Relaxed structures: Cmc21 Si2N2O(110) on P42/nmc HfO2(001)

1 cell of Si2N2O(110) on 2 of HfO2(001), with [1-10] along [110]; the film is strained by +4.0% and −3.4% in the plane and +0.6% along its normal. The learned potential PET-MAD placed the film on the substrate, for up to three pairs of terminations. DFT then relaxed up to 6 Å on each side of the interface, with the rest of the substrate held and the rest of the film rigid, and the same atoms of each slab alone.

The interface (14 Hf, 16 N, 36 O and 16 Si atoms), relaxed in r2SCAN+rVV10:
82
Lattice="3.5642 3.5642 0 -3.5642 3.5642 0 0 0 50.4" pbc="T T F"
O -1.809 3.572 7.102
O 1.755 3.572 7.102
Hf 1.76 1.789 8.046
Hf 1.76 5.354 8.046
O -0.022 1.791 8.98
O -0.022 5.355 8.98
O -1.803 3.571 9.711
O 1.761 3.571 9.711
Hf -0.024 3.565 10.684
Hf 3.541 3.565 10.684
O -0.004 1.783 11.683
O -0.004 5.347 11.683
O -1.78 3.564 12.281
O 1.784 3.564 12.281
Hf -1.782 1.782 13.294
Hf 1.782 1.782 13.294
O 0 1.782 14.332
O 0 5.346 14.332
O -1.782 3.564 14.832
O 1.782 3.564 14.832
Hf 0 0 15.87
Hf 0 3.564 15.87
O 0 1.782 16.909
O 0 5.346 16.909
O -1.782 3.564 17.408
O 1.782 3.564 17.408
Hf -1.782 1.782 18.446
Hf 1.782 1.782 18.446
O -0.013 1.944 19.388
O 0.014 5.19 19.49
O -1.877 3.564 20.033
O 1.894 3.454 20.133
Hf -0.043 3.457 20.942
Hf 0.039 6.928 21.209
O 0.023 1.698 21.928
O 0.504 5.112 22.047
O -1.551 3.598 22.745
O 2.335 3.279 23.027
Hf -1.476 1.667 23.508
Hf -1.225 5.099 24.064
O 0.209 2.093 24.627
O 0.585 5.259 24.727
N -1.698 4.426 26.043
Si 0.401 1.675 26.225
O 2.676 4.358 26.613
N 0.515 3.035 27.251
Si -0.818 4.124 27.471
Si 2.084 3.442 27.832
N -0.414 5.673 28.128
O -1.767 3.496 28.633
Si 0.914 5.843 29.21
N 1.878 4.38 29.271
N 0.27 6.337 30.742
Si 2.371 3.726 30.799
O 1.147 2.83 31.355
N -1.038 1.478 31.903
Si -2.395 2.526 32.203
Si 0.522 1.885 32.51
N -1.993 4.09 32.808
O 0.23 5.468 33.364
Si -0.676 4.248 33.913
N 0.277 2.784 33.973
N -1.328 4.739 35.439
Si 0.778 2.134 35.496
O -0.445 1.239 36.052
N 0.935 3.451 36.6
Si -0.422 4.499 36.9
Si 2.495 3.858 37.207
N -0.02 6.063 37.505
O -1.362 3.876 38.061
Si -2.266 2.654 38.608
N 2.254 4.76 38.664
N -2.937 3.124 40.136
Si 2.705 4.06 40.181
O 1.495 3.085 40.623
N -0.718 1.797 41.315
Si -2.035 2.898 41.592
Si 0.869 2.267 41.908
N -1.62 4.471 42.162
O 0.515 5.981 42.802
Si -0.118 4.523 42.887
N 0.717 3.212 43.268

The strained slab of Cmc21 Si2N2O(110) alone (16 N, 8 O and 16 Si atoms), relaxed in r2SCAN+rVV10:
40
Lattice="3.5642 3.5642 0 -3.5642 3.5642 0 0 0 30.24" pbc="T T F"
N -1.773 4.292 6.55
Si 0.484 1.569 6.923
O 2.591 4.504 7.022
N 0.541 3.075 7.641
Si -0.824 4.147 7.904
Si 2.111 3.483 8.226
N -0.351 5.734 8.497
O -1.63 3.516 9.194
Si 0.951 5.874 9.635
N 1.883 4.383 9.682
Si 2.358 3.716 11.214
N 0.253 6.324 11.156
O 1.133 2.822 11.767
N -1.052 1.47 12.316
Si -2.409 2.518 12.615
Si 0.509 1.878 12.923
N -2.007 4.082 13.22
O 0.216 5.46 13.777
Si -0.689 4.24 14.326
N 0.264 2.776 14.385
Si 0.764 2.127 15.908
N -1.341 4.731 15.851
O -0.458 1.231 16.464
N 0.921 3.443 17.012
Si -0.436 4.491 17.312
Si 2.481 3.85 17.619
N -0.034 6.055 17.917
O -1.375 3.868 18.473
Si -2.279 2.646 19.02
N 2.24 4.752 19.076
N -2.951 3.116 20.549
Si 2.691 4.052 20.594
O 1.481 3.077 21.036
N -0.732 1.79 21.728
Si -2.048 2.89 22.005
Si 0.855 2.259 22.321
N -1.633 4.463 22.575
O 0.501 5.973 23.215
Si -0.132 4.515 23.299
N 0.703 3.204 23.68
